Relaxed structures from a DFT study of the aqueous oxidation of the Si-Ge bond of SiF3-GeH3 (a cluster model of SiGe) by HO2⁻; 3 further explicit waters, multistep oxidation

They can include metastable forms and fragments. Learned potentials proposed many of the starting structures.

The reactants' complex (3 F, 1 Ge, 10 H, 5 O and 1 Si atoms, charge -1, singlet), relaxed in B3LYP-D4 in a continuum of water:
20
pbc="F F F"
F 2.7 0.122 2.513
Si 1.652 0.113 1.267
F 0.356 -0.491 2.002
F 1.442 1.701 1.084
Ge 2.708 -1.151 -0.444
O -1.425 0.337 -0.338
O -0.012 0.111 -0.621
O -1.512 2.555 1.102
O -2.109 -1.951 0.801
O -2.622 -0.069 -2.658
H 4.17 -1.393 -0.034
H 1.965 -2.488 -0.575
H 2.648 -0.368 -1.762
H 0.205 0.806 -1.266
H -0.592 2.703 1.364
H -1.478 1.71 0.559
H -1.48 -2.056 1.529
H -1.846 -1.078 0.377
H -2.163 0.108 -1.779
H -2.607 0.781 -3.12

The products' complex (3 F, 1 Ge, 10 H, 5 O and 1 Si atoms, charge -1, singlet), relaxed in B3LYP-D4 in a continuum of water:
20
pbc="F F F"
F 0.258 1.565 3.06
Si 0.356 0.529 1.784
F 2.056 0.83 1.733
F -1.308 0.229 1.932
Ge 1.401 1.564 -0.988
O -0.519 -2.885 0.195
O 0.14 1.14 0.259
O -2.2 0.756 -1.037
O -0.909 -1.405 -2.167
O 0.644 -1.103 2.056
H 2.181 2.79 -0.495
H 2.296 0.334 -1.202
H 0.56 1.881 -2.233
H -1.414 0.934 -0.459
H -2.891 0.446 -0.433
H -1.416 -0.628 -1.825
H -0.066 -1.032 -2.469
H -0.623 -2.358 -0.628
H 1.587 -1.326 2.071
H -0.133 -2.262 0.846

An intermediate (3 F, 1 Ge, 10 H, 5 O and 1 Si atoms, charge -1, singlet), relaxed in B3LYP-D4 in a continuum of water:
20
pbc="F F F"
F -2.605 2.101 0.291
Si -1.61 1.16 -0.616
F -2.135 -0.406 -0.538
F -2.583 1.41 -1.996
Ge 0.258 1.986 -1.895
O -1.009 0.402 1.96
O -0.46 0.925 0.708
O 1.629 -2.675 0.605
O -0.975 -2.247 1.353
O 2.106 -0.004 0.775
H -0.128 3.327 -2.563
H 1.577 2.225 -1.13
H 0.574 1.003 -3.047
H -0.967 -0.583 1.811
H 1.896 -1.721 0.655
H 2.149 -3.121 1.29
H -1.437 -2.072 0.517
H -0.048 -2.47 1.085
H 1.19 0.365 0.711
H 2.578 0.393 0.027

An intermediate (3 F, 1 Ge, 10 H, 5 O and 1 Si atoms, charge -1, singlet), relaxed in B3LYP-D4 in a continuum of water:
20
pbc="F F F"
F -2.748 0.471 0.789
Si -1.214 1.035 0.331
F -1.263 2.334 1.419
F -1.912 1.992 -0.89
Ge -0.111 -0.438 1.944
O 0.421 1.379 -0.293
O 0.574 2.278 -1.452
O 2.556 -0.23 -0.695
O -1.319 -0.428 -1.055
O 0.702 -2.085 -1.383
H 1.379 -0.139 2.277
H -0.128 -1.953 1.592
H -0.825 -0.364 3.327
H -0.359 2.482 -1.667
H 2.974 -0.419 0.159
H 1.812 0.39 -0.481
H -0.546 -1.071 -1.152
H -2.119 -0.969 -0.955
H 1.469 -1.507 -1.129
H 0.658 -2.759 -0.686
